Trigonal BaPbScNbO6 from first principles

This crystal was derived from Ba2ScBiO6 (R-3; itself a constructed crystal) by replacing 50% of the Ba by Sr in an ordered pattern, then replacing Bi by Nb, then replacing Sr by Pb.

The geometry is from r2SCAN (VASP, 520 eV cutoff) under symmetry constraints. Single-point runs followed with the hybrid DD-RSH-CAM (VASP). Values from PBEsol (VASP) and the machine-learned potential SevenNet-0 follow a separate relaxation.

Computing times, on virtual CPUs of a shared Intel Xeon server
Method | k-points | One run
r2SCAN (VASP) | 6×6×6 | not given
r2SCAN (GPAW) | 6×6×6 | 8.7 min on 8 CPUs
PBEsol (VASP) | 6×6×6 | not given
revTPSS (VASP) | 6×6×6 | not given
HSE06 (VASP) | 3×3×3 | not given
DD-RSH-CAM (VASP) | 3×3×3 | not given
SevenNet-0 | n/a | under 1 s on 1 CPU
One run is the wall time to compute the 10-atom cell from scratch, at fixed geometry with those k-points, plus any analysis of its bands, orbitals and charges, which differs between methods. One run of DD-RSH-CAM (VASP) leaves out the run for its permittivity. Semilocal runs correct the energies, forces and stresses of HSE06 (VASP) for a coarse k-mesh, and a single run's time leaves them out.

The DD-RSH-CAM k-mesh misses a band edge, which was reached by a step of 0.18 eV along the r2SCAN bands. Spin-orbit coupling is left out of the properties listed below, though the crystal holds Pb. DD-RSH-CAM is a range-separated dielectric-dependent hybrid on PBE, with full exact exchange at short range and a share 1/ε∞ at long range. Its range is here the published mean, and isn't fitted. By the cell's electronic permittivity in PBEsol, 1/ε∞ is 16.6%.

Trigonal, R3 (No. 146, hexagonal axes), with a = 5.784 Å, c = 14.336 Å
O 9b (0.1408, 0.3228, 0.0833), 9b (0.0002, 0.5127, 0.2593)
Sc 3a (0, 0, 0.4965)
Pb 3a (0, 0, 0.7289)
Ba 3a (0, 0, 0.2466)
Nb 3a (0, 0, 0.0004)

Sc has 6 O at 2.07 to 2.17 Å; Nb has 6 O at 1.98 to 2.01 Å; Pb has 3 O at 2.57 Å.

At 0 K, SevenNet-0 finds a vibration that is very soft or unstable. The hybrid HSE06 in the program VASP relaxes the crystal into a higher symmetry, or very nearly so.

Method | Band gap (eV) | Formation energy (eV/atom) | Volume per atom (Å³) | Harmonic-mean electron mass (m_e)
r2SCAN | 3.24 | −3.014 | 13.84 | 0.877
DD-RSH-CAM | 4.75 | n/a | n/a | n/a
PBEsol | 2.81 | −2.832 | 13.55 | 0.850
SevenNet-0 | n/a | −2.705 | 14.31 | n/a

In r2SCAN the gap is direct; the valence edge is mainly O p; the conduction edge is mainly Nb d and Sc d.